Relaxed structures from a DFT study of interstitial Na at the intrinsic stacking fault on (111) in AlP (F-43m)

They can include metastable forms, forms that only their symmetry keeps from distorting, and reference structures, such as a clean host or a free molecule. Many lattices were held, and may come from another functional. Learned potentials proposed many of the starting structures, and made any amorphous part.

A periodic cell with the fault and a point defect at one site (96 Al, 1 Na and 96 P atoms, charge +1), relaxed in r2SCAN:
193
Lattice="11.6084 -6.7021 0 0 13.4042 0 0 0 25.2968" pbc="T T T"
Al 7.748 -0.005 -0.002
Al 1.933 3.361 -0.002
Al 5.804 3.361 -0.002
Al -0.001 6.702 -0.002
Al 7.738 6.702 -0.001
Al 11.598 6.697 -0.002
Al 1.924 10.046 -0.002
Al 5.812 10.047 -0.002
Al 3.869 -0.001 0.202
P 11.606 -6.702 2.363
P 9.673 -3.352 2.36
P 7.74 0.001 2.362
P 1.932 3.351 2.362
P 5.805 3.352 2.362
P 9.673 3.351 2.36
P -0.001 6.702 2.362
P 3.869 6.702 2.36
P 7.738 6.702 2.362
P 1.934 10.051 2.363
P 5.803 10.051 2.362
P 3.869 0 2.496
Al 7.741 -4.47 3.155
Al 11.606 -4.467 3.157
Al 5.836 -1.136 3.189
Al 9.676 -1.119 3.155
Al 7.741 2.235 3.157
Al 11.605 2.232 3.156
Al 3.869 2.271 3.189
Al 1.934 5.588 3.155
Al 5.803 5.588 3.156
Al 9.67 5.583 3.156
Al 3.869 8.933 3.157
Al 1.902 12.268 3.19
P 7.739 -4.469 5.52
P 11.607 -4.468 5.521
P 5.811 -1.122 5.544
P 9.674 -1.118 5.52
P 3.869 2.242 5.544
P 7.739 2.234 5.521
P 11.607 2.234 5.52
P 1.934 5.585 5.52
P 5.803 5.586 5.52
P 9.672 5.584 5.52
P 3.868 8.935 5.521
P 1.927 12.283 5.545
Al 7.747 -2.239 6.321
Al 1.93 1.119 6.318
Al 5.808 1.119 6.317
Al 9.673 1.116 6.31
Al 0 4.469 6.31
Al 3.869 4.478 6.321
Al 7.737 4.469 6.31
Al 11.599 4.463 6.321
Al 1.933 7.819 6.31
Al 5.805 7.819 6.31
Al 9.673 7.818 6.31
Al 3.869 11.165 6.317
P 9.673 -5.586 8.676
P 7.741 -2.236 8.684
P 1.933 1.117 8.681
P 5.804 1.117 8.681
P 9.673 1.117 8.676
P -0.001 4.468 8.676
P 3.868 4.472 8.684
P 7.738 4.468 8.676
P 11.604 4.466 8.684
P 1.933 7.819 8.676
P 5.803 7.819 8.676
P 3.868 11.169 8.681
Al 9.676 -3.353 9.472
Al 3.868 0 9.471
Al 7.739 0 9.47
Al 9.669 3.349 9.472
Al 1.933 3.352 9.471
Al 5.804 3.352 9.471
Al -0.001 6.702 9.469
Al 3.868 6.706 9.472
Al 7.738 6.702 9.469
Al 11.606 6.702 9.471
Al 1.933 10.051 9.471
Al 5.804 10.052 9.471
P 11.607 -6.701 11.845
P 9.674 -3.352 11.847
P 3.868 0 11.846
P 7.738 0.001 11.845
P 1.933 3.351 11.845
P 5.804 3.351 11.845
P 9.671 3.35 11.847
P -0.001 6.702 11.845
P 3.868 6.703 11.847
P 7.738 6.702 11.845
P 1.934 10.052 11.845
P 5.802 10.052 11.845
Al 3.868 -2.234 12.633
Al 7.737 -2.234 12.629
Al 1.933 1.117 12.633
Al 5.803 1.117 12.633
Al 9.673 1.116 12.634
Al -0.001 4.468 12.634
Al 3.868 4.467 12.629
Al 7.737 4.469 12.634
Al 1.933 7.819 12.634
Al 5.804 7.819 12.634
Al 9.672 7.818 12.634
Al 0 11.17 12.629
P 9.672 -5.585 15.013
P 3.868 -2.234 15.012
P 7.734 -2.232 15.006
P 11.607 -2.234 15.013
P 1.934 1.117 15.012
P 5.803 1.116 15.012
P 9.673 1.117 15.012
P 3.868 4.463 15.006
P 7.739 4.468 15.013
P 1.934 7.818 15.013
P 5.803 7.818 15.012
P 0.003 11.172 15.006
Al 5.803 -3.351 15.789
Al 9.667 -3.348 15.783
Al 0 0 15.789
Al 3.869 0 15.791
Al 7.738 0 15.789
Al 1.934 3.35 15.789
Al 5.803 3.35 15.789
Al 9.679 3.354 15.783
Al -0.001 6.702 15.792
Al 3.869 6.695 15.783
Al 7.738 6.702 15.792
Al 1.934 10.053 15.789
P 9.657 -3.342 18.154
P 0 0 18.165
P 3.869 0 18.167
P 7.738 0 18.165
P 1.934 3.35 18.166
P 5.804 3.35 18.165
P 9.689 3.36 18.154
P -0.001 6.702 18.167
P 3.869 6.683 18.154
P 7.738 6.702 18.167
P 1.935 10.053 18.166
P 5.802 10.053 18.165
Al 11.591 -4.459 18.909
Al 1.935 -1.117 18.945
Al 5.803 -1.117 18.944
Al 9.673 -1.113 18.95
Al 3.869 2.233 18.945
Al 7.754 2.243 18.909
Al 1.93 5.582 18.95
Al 5.807 5.583 18.95
Al 0.003 8.933 18.95
Al 3.869 8.917 18.909
Al 7.734 8.933 18.95
Al 9.673 5.589 18.95
P 11.502 -4.407 21.284
P 5.804 -1.118 21.327
P 9.659 -1.104 21.325
P 3.868 2.235 21.328
P 7.844 2.295 21.284
P 1.928 5.566 21.325
P 5.809 5.566 21.326
P 9.686 5.599 21.326
P 3.869 8.813 21.284
P 0.018 8.941 21.325
P 7.719 8.94 21.325
P 1.933 12.286 21.328
Al 7.741 -2.236 22.129
Al 11.589 -2.199 22.132
Al 9.713 1.115 22.132
Al 1.766 1.214 22.055
Al 5.972 1.214 22.055
Al 3.868 4.471 22.129
Al 7.757 4.503 22.132
Al 11.605 4.466 22.129
Al 1.913 7.785 22.132
Al 5.824 7.784 22.132
Al 9.633 7.818 22.132
Al 3.869 10.975 22.055
Na 3.87 0 22.919
P 9.671 -5.584 24.497
P 7.738 -2.234 24.495
P 11.605 -2.234 24.496
P 1.93 1.119 24.499
P 5.808 1.119 24.499
P 9.675 1.119 24.496
P 3.869 4.467 24.495
P 7.741 4.469 24.497
P 1.935 7.816 24.496
P 5.803 7.816 24.496
P 0 11.17 24.495
P 3.868 11.164 24.499
Al 9.672 -3.351 25.293
Al 9.674 3.351 25.293
Al 3.868 6.7 25.293

A periodic cell with the fault and a point defect at one site (96 Al, 1 Na and 96 P atoms, charge +1), relaxed in r2SCAN:
193
Lattice="11.6084 -6.7021 0 0 13.4042 0 0 0 25.2968" pbc="T T T"
Al 5.815 -3.353 0.003
Al 9.667 -3.357 0.003
Al 7.811 -0.041 0.029
Al 9.681 3.344 0.003
Al 0.003 6.713 0.003
Al 7.736 6.713 0.003
Al 11.536 6.661 0.03
Al 3.869 6.786 0.029
Al 1.925 10.052 0.003
Al 3.869 -0.085 0.057
Al 1.861 3.395 0.057
Al 5.878 3.395 0.056
P 5.806 -3.351 2.367
P 9.673 -3.35 2.367
P 3.87 -0.007 2.398
P 7.748 -0.003 2.384
P 1.928 3.356 2.399
P 5.813 3.356 2.398
P 9.676 3.352 2.366
P 0 6.704 2.367
P 3.87 6.713 2.384
P 7.741 6.705 2.367
P 11.601 6.699 2.384
P 1.935 10.053 2.367
Al 7.74 -4.467 3.162
Al 11.596 -4.47 3.174
Al 5.814 -1.126 3.174
Al 9.682 -1.121 3.172
Al 3.871 2.235 3.168
Al 7.753 2.232 3.174
Al 1.932 5.6 3.174
Al 5.809 5.599 3.174
Al 9.666 5.582 3.172
Al 0.001 8.937 3.162
Al 3.87 8.947 3.172
Al 1.926 12.278 3.174
P 7.74 -4.468 5.525
P 11.607 -4.469 5.533
P 5.806 -1.118 5.533
P 9.677 -1.118 5.532
P 3.87 2.234 5.528
P 7.742 2.233 5.533
P 1.935 5.588 5.533
P 5.805 5.588 5.533
P 9.671 5.584 5.532
P 0 8.937 5.525
P 3.87 8.94 5.532
P 1.933 12.286 5.533
Al 3.87 -2.233 6.321
Al 7.742 -2.236 6.319
Al 1.934 1.116 6.318
Al 5.806 1.117 6.318
Al 9.677 1.116 6.319
Al 0.001 4.468 6.321
Al 3.87 4.47 6.318
Al 7.738 4.468 6.321
Al 11.606 4.466 6.319
Al 1.934 7.823 6.319
Al 5.805 7.823 6.319
Al 9.671 7.818 6.319
P 9.673 -5.586 8.682
P 3.869 -2.234 8.684
P 7.739 -2.235 8.682
P 1.935 1.117 8.681
P 5.803 1.117 8.681
P 9.674 1.116 8.682
P 0 4.467 8.684
P 3.869 4.467 8.681
P 7.738 4.467 8.683
P 11.607 4.467 8.682
P 1.934 7.819 8.682
P 5.804 7.819 8.682
Al 5.804 -3.351 9.474
Al 9.673 -3.352 9.474
Al -0.001 -0.001 9.473
Al 3.869 0 9.474
Al 7.738 -0.001 9.472
Al 1.935 3.35 9.474
Al 5.803 3.35 9.474
Al 9.673 3.35 9.473
Al 0 6.702 9.473
Al 3.869 6.702 9.472
Al 7.738 6.702 9.474
Al 1.934 10.053 9.474
P 9.671 -3.352 11.847
P 3.868 -0.001 11.848
P 7.737 -0.001 11.846
P 11.606 0 11.847
P 1.933 3.35 11.848
P 5.803 3.35 11.848
P 9.673 3.35 11.846
P 3.868 6.701 11.846
P 7.738 6.702 11.847
P 11.607 6.701 11.846
P 1.933 10.051 11.847
P 5.803 10.052 11.847
Al 9.673 -5.586 12.634
Al 7.737 -2.234 12.634
Al 11.606 -2.234 12.632
Al 1.933 1.116 12.635
Al 5.803 1.116 12.634
Al 9.671 1.116 12.634
Al 3.868 4.468 12.635
Al 7.738 4.468 12.632
Al 11.607 4.467 12.634
Al 1.933 7.818 12.634
Al 5.802 7.818 12.634
Al 3.868 11.168 12.632
P 9.673 -5.585 15.011
P 7.735 -2.234 15.011
P 11.602 -2.233 15.009
P 1.932 1.116 15.012
P 5.803 1.116 15.012
P 9.67 1.118 15.011
P 3.867 4.468 15.012
P 7.741 4.47 15.008
P 1.932 7.817 15.011
P 5.803 7.817 15.011
P 0 11.17 15.011
P 3.867 11.165 15.009
Al 9.67 -3.351 15.79
Al 3.868 -0.006 15.783
Al 7.738 -0.001 15.791
Al 11.604 0.001 15.79
Al 1.928 3.353 15.783
Al 5.807 3.353 15.783
Al 9.674 3.351 15.79
Al 3.867 6.702 15.791
Al 7.739 6.703 15.79
Al 11.606 6.701 15.791
Al 1.933 10.05 15.79
Al 5.803 10.05 15.79
P 9.667 -3.349 18.163
P 3.868 -0.013 18.157
P 7.739 -0.001 18.166
P 11.602 0.002 18.163
P 1.922 3.357 18.157
P 5.814 3.357 18.157
P 9.676 3.354 18.163
P 3.868 6.704 18.166
P 7.742 6.704 18.163
P 11.605 6.701 18.166
P 1.933 10.048 18.163
P 5.802 10.048 18.163
Al 7.737 -4.468 18.95
Al 11.598 -4.468 18.939
Al 5.807 -1.124 18.939
Al 9.673 -1.117 18.95
Al 3.868 2.234 18.871
Al 7.746 2.234 18.939
Al 11.607 2.234 18.95
Al 1.929 5.593 18.939
Al 5.807 5.593 18.939
Al 1.929 12.28 18.939
Al 9.672 5.585 18.95
Al 3.868 8.937 18.95
P 3.868 2.235 21.242
P 7.739 -4.467 21.325
P 11.58 -4.459 21.316
P 5.81 -1.144 21.316
P 9.673 -1.116 21.326
P 7.766 2.243 21.316
P 1.913 5.606 21.316
P 5.825 5.606 21.316
P 9.673 5.586 21.326
P -0.001 8.937 21.325
P 3.869 8.937 21.326
P 1.928 12.259 21.316
Al 7.751 -2.242 22.12
Al 11.603 -2.23 22.118
Al 1.86 1.075 22.066
Al 5.878 1.075 22.066
Al 9.688 1.111 22.12
Al 7.744 4.472 22.118
Al 11.595 4.46 22.12
Al 3.869 4.554 22.066
Al 1.933 7.836 22.119
Al 5.805 7.836 22.12
Al 9.659 7.814 22.12
Al 3.869 11.165 22.119
Na 3.869 2.234 23.717
P 7.744 -2.245 24.492
P 11.582 -2.217 24.491
P 1.853 1.071 24.533
P 5.884 1.072 24.532
P 9.686 1.12 24.492
P 7.766 4.485 24.491
P 11.604 4.457 24.492
P 3.869 4.561 24.532
P 1.927 7.83 24.492
P 5.812 7.829 24.492
P 9.661 7.823 24.492
P 3.87 11.14 24.491

A periodic cell with the fault and a point defect at one site (96 Al, 1 Na and 96 P atoms, charge +1), relaxed in r2SCAN:
193
Lattice="11.6084 -6.7021 0 0 13.4042 0 0 0 25.2968" pbc="T T T"
Na 1.934 1.117 1.583
P 9.646 -3.336 2.353
P 3.949 -0.047 2.397
P 7.75 0.001 2.354
P 11.599 0.009 2.354
P 9.668 3.339 2.354
P 1.934 3.444 2.397
P 5.83 3.366 2.353
P 3.876 6.711 2.354
P 7.725 6.703 2.354
P 11.526 6.655 2.397
P 1.934 10.021 2.353
P 5.808 10.041 2.354
Al 11.533 -4.425 3.217
Al 5.876 -1.16 3.189
Al 9.676 -1.108 3.161
Al 7.745 2.225 3.161
Al 11.597 2.231 3.161
Al 3.943 2.277 3.217
Al 9.6 5.542 3.189
Al 5.8 5.595 3.161
Al 1.934 5.669 3.189
Al 3.879 8.933 3.161
Al 7.731 8.927 3.161
Al 1.934 12.2 3.217
P 5.812 -1.123 5.543
P 9.672 -1.117 5.525
P 7.74 2.232 5.525
P 11.607 2.232 5.525
P 1.934 5.594 5.543
P 5.804 5.585 5.525
P 9.664 5.579 5.543
P 3.869 8.934 5.525
P 7.737 8.934 5.525
P 11.6 -4.465 5.559
P 3.877 2.237 5.559
P 1.934 12.277 5.558
Al 7.747 -2.24 6.33
Al 11.604 -2.221 6.333
Al 1.934 1.116 6.327
Al 5.817 1.112 6.333
Al 9.673 1.116 6.321
Al 3.872 4.481 6.333
Al 7.729 4.462 6.33
Al 11.598 4.457 6.333
Al 1.934 7.828 6.33
Al 5.803 7.818 6.321
Al 9.659 7.814 6.333
Al 3.879 11.159 6.333
P 7.742 -2.237 8.69
P 1.934 1.116 8.687
P 5.807 1.114 8.691
P 9.673 1.116 8.683
P 0 4.47 8.691
P 3.869 4.47 8.691
P 7.735 4.465 8.69
P 11.605 4.465 8.691
P 1.935 7.822 8.69
P 5.804 7.818 8.683
P 9.67 7.817 8.691
P 3.872 11.168 8.692
Al 9.675 -3.353 9.486
Al 3.871 -0.002 9.482
Al 7.742 -0.002 9.484
Al 5.803 3.349 9.486
Al 9.67 3.348 9.484
Al 1.934 3.352 9.483
Al -0.001 6.705 9.484
Al 3.87 6.705 9.484
Al 7.735 6.699 9.484
Al 11.607 6.7 9.482
Al 5.807 10.05 9.484
Al 1.934 10.054 9.486
P 5.805 -3.352 11.854
P 9.674 -3.352 11.855
P 0 0 11.853
P 3.869 0 11.853
P 7.74 0 11.854
P 1.935 3.351 11.853
P 5.803 3.35 11.855
P 9.673 3.35 11.854
P 0 6.703 11.854
P 3.87 6.703 11.854
P 7.738 6.702 11.854
P 1.935 10.054 11.855
Al 9.673 -5.586 12.644
Al 3.87 -2.234 12.644
Al 7.739 -2.234 12.644
Al 1.935 1.117 12.644
Al 5.804 1.116 12.644
Al 9.674 1.117 12.646
Al 0 4.469 12.644
Al 3.869 4.469 12.644
Al 7.738 4.468 12.644
Al 1.935 7.82 12.644
Al 5.804 7.819 12.646
Al -0.001 11.17 12.644
P 9.674 -5.584 15.017
P 3.869 -2.233 15.017
P 7.738 -2.232 15.017
P 1.935 1.118 15.018
P 5.804 1.118 15.017
P 9.673 1.118 15.019
P 0 4.469 15.017
P 3.869 4.469 15.017
P 7.74 4.47 15.017
P 1.935 7.819 15.017
P 5.804 7.82 15.019
P 0 11.171 15.017
Al 5.804 -3.35 15.799
Al 9.673 -3.349 15.796
Al 0 0.001 15.799
Al 3.87 0.001 15.799
Al 7.738 0.001 15.799
Al 1.935 3.353 15.799
Al 5.805 3.353 15.796
Al 9.674 3.352 15.799
Al 0 6.703 15.799
Al 3.869 6.703 15.799
Al 7.739 6.703 15.799
Al 1.935 10.053 15.796
P 5.803 -3.349 18.169
P 9.67 -3.347 18.166
P -0.001 0.002 18.169
P 3.869 0.002 18.169
P 7.737 0.003 18.169
P 1.934 3.353 18.17
P 5.807 3.355 18.166
P 9.674 3.353 18.169
P -0.001 6.703 18.169
P 3.869 6.703 18.169
P 7.739 6.705 18.169
P 1.934 10.051 18.166
Al 7.737 -4.466 18.949
Al 11.603 -4.464 18.943
Al 9.672 -1.114 18.949
Al 3.873 2.238 18.943
Al 7.74 2.237 18.949
Al 5.805 5.588 18.949
Al -0.001 8.936 18.949
Al 3.869 8.936 18.949
Al 1.934 12.284 18.943
Al 5.804 -1.116 18.95
Al 1.934 5.588 18.95
Al 9.673 5.587 18.95
P 7.734 -4.465 21.322
P 11.597 -4.461 21.317
P 5.805 -1.116 21.325
P 9.669 -1.113 21.322
P 3.879 2.241 21.317
P 7.742 2.237 21.322
P 1.934 5.588 21.325
P 5.807 5.589 21.322
P 9.671 5.586 21.325
P -0.001 8.934 21.322
P 3.868 8.933 21.322
P 1.934 12.277 21.317
Al 1.934 1.119 22.033
Al 7.739 -2.233 22.109
Al 11.604 -2.225 22.099
Al 5.812 1.118 22.099
Al 9.673 1.118 22.109
Al 3.872 4.477 22.099
Al 7.737 4.469 22.109
Al 11.603 4.463 22.099
Al 1.934 7.822 22.109
Al 5.803 7.821 22.109
Al 9.664 7.82 22.099
Al 3.873 11.165 22.099
P 1.934 1.117 24.404
P 7.739 -2.234 24.485
P 11.587 -2.214 24.476
P 5.83 1.125 24.476
P 9.672 1.118 24.484
P 11.6 4.441 24.476
P 3.889 4.488 24.476
P 7.737 4.468 24.485
P 1.933 7.821 24.485
P 5.803 7.819 24.484
P 9.645 7.827 24.476
P 3.875 11.143 24.476
Al 3.942 -0.042 25.227
Al 1.934 3.437 25.227
Al 11.533 6.66 25.227
Al 9.668 -3.348 25.278
Al 7.752 -0.007 25.278
Al 11.606 0.016 25.278
Al 9.659 3.342 25.279
Al 5.807 3.354 25.278
Al 3.869 6.718 25.279
Al 7.723 6.696 25.278
Al 1.934 10.048 25.278
Al 5.816 10.044 25.278

A periodic cell with the fault and a point defect at one site (96 Al, 1 Na and 96 P atoms, charge +1), relaxed in r2SCAN:
193
Lattice="11.6084 -6.7021 0 0 13.4042 0 0 0 25.2968" pbc="T T T"
Na 3.87 2.234 0.784
P 9.672 -3.349 2.361
P 0 0 2.36
P 3.87 -0.006 2.364
P 7.739 0 2.36
P 11.606 0.001 2.361
P 1.93 3.354 2.364
P 5.809 3.354 2.364
P 9.676 3.353 2.361
P 3.87 6.702 2.36
P 7.742 6.703 2.361
P 1.936 10.05 2.361
P 5.804 10.05 2.361
Al 7.739 -4.468 3.16
Al 11.599 -4.473 3.159
Al 5.814 -1.123 3.159
Al 9.673 -1.116 3.157
Al 7.749 2.229 3.159
Al 1.934 5.596 3.159
Al 5.805 5.596 3.159
Al 9.675 5.586 3.157
Al 0 8.936 3.16
Al 3.87 8.935 3.157
Al 1.925 12.281 3.159
Al 3.87 2.234 3.363
P 7.739 -4.468 5.523
P 11.607 -4.467 5.524
P 5.804 -1.119 5.524
P 9.673 -1.117 5.521
P 7.741 2.235 5.524
P 1.933 5.586 5.524
P 5.806 5.586 5.524
P 9.674 5.585 5.521
P 0 8.936 5.523
P 3.869 8.936 5.521
P 1.935 12.285 5.524
P 3.869 2.234 5.657
Al 7.742 -2.236 6.317
Al 11.606 -2.233 6.318
Al 1.902 1.098 6.35
Al 9.677 1.115 6.317
Al 7.741 4.469 6.318
Al 11.606 4.466 6.316
Al 1.935 7.822 6.317
Al 5.804 7.822 6.317
Al 9.671 7.817 6.317
Al 3.87 11.167 6.318
Al 5.837 1.098 6.35
Al 3.869 4.505 6.35
P 9.673 -5.586 8.681
P 7.74 -2.234 8.681
P 11.607 -2.234 8.681
P 1.927 1.113 8.704
P 5.811 1.113 8.704
P 9.674 1.116 8.681
P 3.869 4.476 8.704
P 7.74 4.469 8.681
P 1.935 7.82 8.681
P 5.804 7.82 8.681
P -0.001 11.17 8.681
P 3.869 11.169 8.681
Al 5.805 -3.351 9.477
Al 9.673 -3.352 9.477
Al 3.869 -0.005 9.484
Al 7.747 -0.005 9.488
Al 9.674 3.35 9.477
Al 1.93 3.353 9.484
Al 5.809 3.353 9.484
Al 0.001 6.703 9.477
Al 3.869 6.712 9.488
Al 7.738 6.703 9.477
Al 11.6 6.697 9.488
Al 1.933 10.053 9.477
P 5.804 -3.351 11.85
P 9.674 -3.352 11.85
P 9.673 3.35 11.85
P 0 6.702 11.85
P 7.738 6.702 11.85
P 1.934 10.054 11.85
P 3.869 -0.001 11.854
P 7.742 -0.002 11.858
P 1.933 3.351 11.854
P 5.805 3.352 11.854
P 3.869 6.706 11.858
P 11.605 6.7 11.858
Al 7.739 -2.237 12.644
Al 11.607 -2.233 12.643
Al 1.934 1.116 12.642
Al 5.804 1.116 12.642
Al 9.676 1.117 12.644
Al 3.869 4.469 12.642
Al 7.74 4.469 12.643
Al 11.607 4.466 12.644
Al 1.933 7.821 12.644
Al 5.805 7.821 12.644
Al 9.671 7.819 12.644
Al 3.869 11.169 12.643
P 9.672 -5.585 15.018
P 3.869 -2.235 15.019
P 7.739 -2.235 15.018
P 11.607 -2.234 15.019
P 1.935 1.118 15.017
P 5.803 1.117 15.016
P 9.674 1.117 15.018
P 3.869 4.467 15.016
P 7.739 4.468 15.019
P 1.933 7.82 15.018
P 5.805 7.819 15.018
P -0.001 11.169 15.018
Al 5.804 -3.351 15.8
Al 9.673 -3.351 15.801
Al 0.001 0.001 15.795
Al 3.869 0 15.798
Al 7.737 0.001 15.795
Al 1.934 3.351 15.798
Al 5.804 3.351 15.798
Al 9.673 3.351 15.8
Al 0 6.702 15.8
Al 3.869 6.701 15.795
Al 7.738 6.702 15.8
Al 1.934 10.053 15.8
P 5.804 -3.352 18.172
P 9.673 -3.351 18.172
P 0.003 0.002 18.165
P 3.869 0 18.17
P 7.735 0.002 18.165
P 1.934 3.351 18.17
P 5.803 3.351 18.17
P 9.674 3.351 18.172
P -0.001 6.702 18.172
P 3.869 6.698 18.165
P 7.739 6.702 18.172
P 1.934 10.053 18.172
Al 1.935 -1.117 18.95
Al 5.803 -1.117 18.95
Al 9.667 -1.114 18.944
Al 0 2.234 18.95
Al 7.738 2.234 18.95
Al 1.935 5.585 18.95
Al 5.804 5.585 18.95
Al 9.679 5.588 18.944
Al 3.869 8.929 18.944
Al 7.739 -4.468 18.953
Al 3.869 2.234 18.951
Al 0 8.936 18.953
P 7.739 -4.468 21.328
P 1.935 -1.117 21.326
P 5.803 -1.117 21.326
P 9.657 -1.108 21.316
P 0 2.235 21.326
P 3.869 2.234 21.328
P 7.738 2.235 21.326
P 1.934 5.584 21.327
P 5.804 5.585 21.326
P 9.689 5.594 21.316
P 0 8.936 21.328
P 3.869 8.918 21.316
Al 9.673 -5.58 22.111
Al 7.735 -2.236 22.111
Al 11.592 -2.225 22.071
Al 1.935 1.117 22.106
Al 5.803 1.118 22.106
Al 9.674 1.122 22.111
Al 3.869 4.467 22.106
Al 7.755 4.477 22.07
Al 1.93 7.817 22.111
Al 5.808 7.817 22.111
Al 0.004 11.168 22.111
Al 3.869 11.152 22.071
P 11.502 -2.172 24.445
P 7.845 4.529 24.445
P 3.87 11.047 24.445
P 9.687 -5.571 24.487
P 7.72 -2.229 24.487
P 1.934 1.117 24.489
P 5.805 1.116 24.489
P 9.66 1.131 24.487
P 3.869 4.469 24.489
P 1.929 7.8 24.487
P 5.81 7.8 24.487
P 0.019 11.175 24.487
Al 3.87 -0.195 25.216
Al 1.766 3.449 25.217
Al 5.973 3.448 25.217
Al 9.634 -3.352 25.293
Al 7.742 -0.002 25.29
Al 11.589 0.036 25.293
Al 9.714 3.35 25.293
Al 3.869 6.705 25.29
Al 7.758 6.737 25.293
Al 11.606 6.701 25.29
Al 1.914 10.019 25.293
Al 5.825 10.019 25.293

A periodic cell with the fault and a point defect at one site (96 Al, 1 Na and 96 P atoms, charge +1), relaxed in r2SCAN:
193
Lattice="11.6084 -6.7021 0 0 13.4042 0 0 0 25.2968" pbc="T T T"
P 9.671 -3.347 2.344
P 0.002 0.001 2.348
P 3.872 -0.012 2.338
P 7.741 0.001 2.348
P 11.605 0.003 2.344
P 1.926 3.359 2.338
P 5.818 3.359 2.338
P 9.681 3.355 2.344
P 3.872 6.703 2.348
P 7.747 6.706 2.344
P 1.937 10.048 2.344
P 5.806 10.048 2.344
Al 3.872 2.235 3.048
Al 7.741 -4.467 3.132
Al 11.601 -4.467 3.121
Al 5.811 -1.125 3.121
Al 9.676 -1.116 3.133
Al 7.751 2.236 3.121
Al 1.932 5.595 3.121
Al 5.812 5.595 3.121
Al 9.676 5.586 3.132
Al 0.002 8.937 3.132
Al 3.872 8.937 3.132
Al 1.933 12.279 3.121
P 3.87 2.236 5.416
P 7.739 -4.466 5.507
P 11.579 -4.456 5.498
P 5.811 -1.144 5.498
P 9.674 -1.115 5.508
P 7.768 2.245 5.498
P 1.913 5.608 5.498
P 5.827 5.608 5.498
P 9.674 5.587 5.508
P 0 8.938 5.507
P 3.87 8.938 5.508
P 1.929 12.26 5.498
Al 1.86 1.076 6.242
Al 5.879 1.076 6.243
Al 3.87 4.556 6.243
Al 7.752 -2.241 6.302
Al 11.603 -2.228 6.302
Al 9.688 1.113 6.302
Al 7.745 4.474 6.302
Al 11.596 4.461 6.302
Al 1.933 7.838 6.302
Al 5.806 7.837 6.302
Al 9.659 7.815 6.302
Al 3.87 11.165 6.302
Na 3.867 2.235 7.885
P 7.741 -2.244 8.674
P 11.579 -2.216 8.674
P 1.852 1.072 8.709
P 5.882 1.073 8.71
P 9.683 1.122 8.674
P 7.764 4.486 8.674
P 11.603 4.458 8.674
P 3.867 4.562 8.709
P 1.924 7.83 8.674
P 5.81 7.83 8.674
P 9.659 7.824 8.674
P 3.867 11.141 8.674
Al 5.813 -3.352 9.487
Al 9.664 -3.356 9.487
Al 3.867 -0.083 9.538
Al 7.808 -0.039 9.51
Al 9.68 3.346 9.487
Al 1.859 3.395 9.538
Al 5.875 3.396 9.537
Al 0 6.715 9.487
Al 7.734 6.715 9.487
Al 11.534 6.662 9.51
Al 3.868 6.787 9.51
Al 1.922 10.052 9.487
P 9.67 -3.352 11.858
P 5.802 -3.349 11.858
P 3.866 -0.006 11.886
P 7.746 -0.005 11.871
P 11.607 0.001 11.858
P 9.67 3.35 11.858
P 1.925 3.356 11.885
P 5.807 3.355 11.885
P 3.866 6.715 11.871
P 7.734 6.703 11.858
P 11.594 6.697 11.87
P 1.929 10.055 11.858
Al 7.737 -2.24 12.664
Al 11.593 -2.227 12.67
Al 1.921 1.112 12.663
Al 5.81 1.112 12.663
Al 9.677 1.12 12.664
Al 3.866 4.48 12.663
Al 7.747 4.475 12.67
Al 11.603 4.462 12.664
Al 1.926 7.825 12.664
Al 5.806 7.825 12.664
Al 9.663 7.822 12.664
Al 3.866 11.157 12.669
P 7.735 -2.237 15.032
P 11.602 -2.233 15.035
P 1.93 1.115 15.029
P 5.802 1.115 15.03
P 9.672 1.117 15.032
P 3.866 4.468 15.029
P 7.739 4.469 15.035
P 11.605 4.465 15.032
P 1.93 7.819 15.032
P 5.803 7.818 15.032
P 9.669 7.819 15.032
P 3.866 11.165 15.035
Al 9.669 -3.353 15.822
Al 3.866 -0.003 15.816
Al 7.738 -0.002 15.818
Al 11.605 0.001 15.822
Al 9.672 3.35 15.822
Al 1.93 3.351 15.816
Al 5.803 3.351 15.816
Al 3.866 6.703 15.817
Al 7.737 6.703 15.822
Al 11.604 6.7 15.817
Al 1.93 10.051 15.822
Al 5.802 10.05 15.822
P 9.672 -3.354 18.184
P 3.868 -0.002 18.179
P 7.737 -0.003 18.18
P 11.607 -0.002 18.185
P 1.934 3.348 18.179
P 5.803 3.348 18.179
P 9.673 3.348 18.185
P 3.868 6.699 18.18
P 7.738 6.7 18.184
P 1.933 10.05 18.184
P 5.803 10.05 18.185
P -0.001 13.402 18.18
Al 5.803 -1.119 18.967
Al 9.672 -1.119 18.967
Al 0 2.231 18.967
Al 3.868 2.231 18.967
Al 7.737 2.231 18.967
Al 1.934 5.582 18.967
Al 5.803 5.582 18.967
Al 9.674 5.583 18.967
Al -0.001 8.934 18.97
Al 3.868 8.932 18.967
Al 7.738 8.934 18.97
Al 1.934 12.285 18.967
P 1.937 -1.119 21.333
P 5.805 -1.119 21.333
P 9.673 -1.119 21.333
P 0.003 2.232 21.333
P 3.871 2.232 21.334
P 7.74 2.232 21.333
P 1.937 5.581 21.333
P 5.806 5.582 21.333
P 9.677 5.584 21.333
P 0.001 8.934 21.336
P 3.871 8.931 21.333
P 7.741 8.934 21.337
Al 9.676 -5.587 22.117
Al 7.739 -2.236 22.117
Al 1.936 1.114 22.118
Al 5.806 1.115 22.117
Al 9.674 1.115 22.117
Al 0 4.467 22.114
Al 3.871 4.466 22.118
Al 7.742 4.467 22.114
Al 1.936 7.815 22.117
Al 5.806 7.816 22.117
Al 0.003 11.168 22.117
Al 3.871 11.166 22.114
P 9.679 -5.584 24.487
P 7.739 -2.234 24.487
P 11.607 -2.233 24.484
P 1.938 1.116 24.489
P 5.807 1.116 24.489
P 9.674 1.117 24.487
P 3.872 4.467 24.489
P 7.746 4.47 24.483
P 1.937 7.816 24.487
P 5.808 7.816 24.487
P 0.005 11.17 24.487
P 3.872 11.164 24.483
Al 9.674 -3.35 25.268
Al 0.003 -0.001 25.27
Al 3.872 -0.008 25.261
Al 7.742 -0.001 25.27
Al 1.932 3.354 25.261
Al 5.813 3.354 25.261
Al 9.679 3.352 25.267
Al 0 6.703 25.268
Al 3.872 6.702 25.27
Al 7.744 6.703 25.268
Al 1.938 10.049 25.267
Al 5.807 10.049 25.267
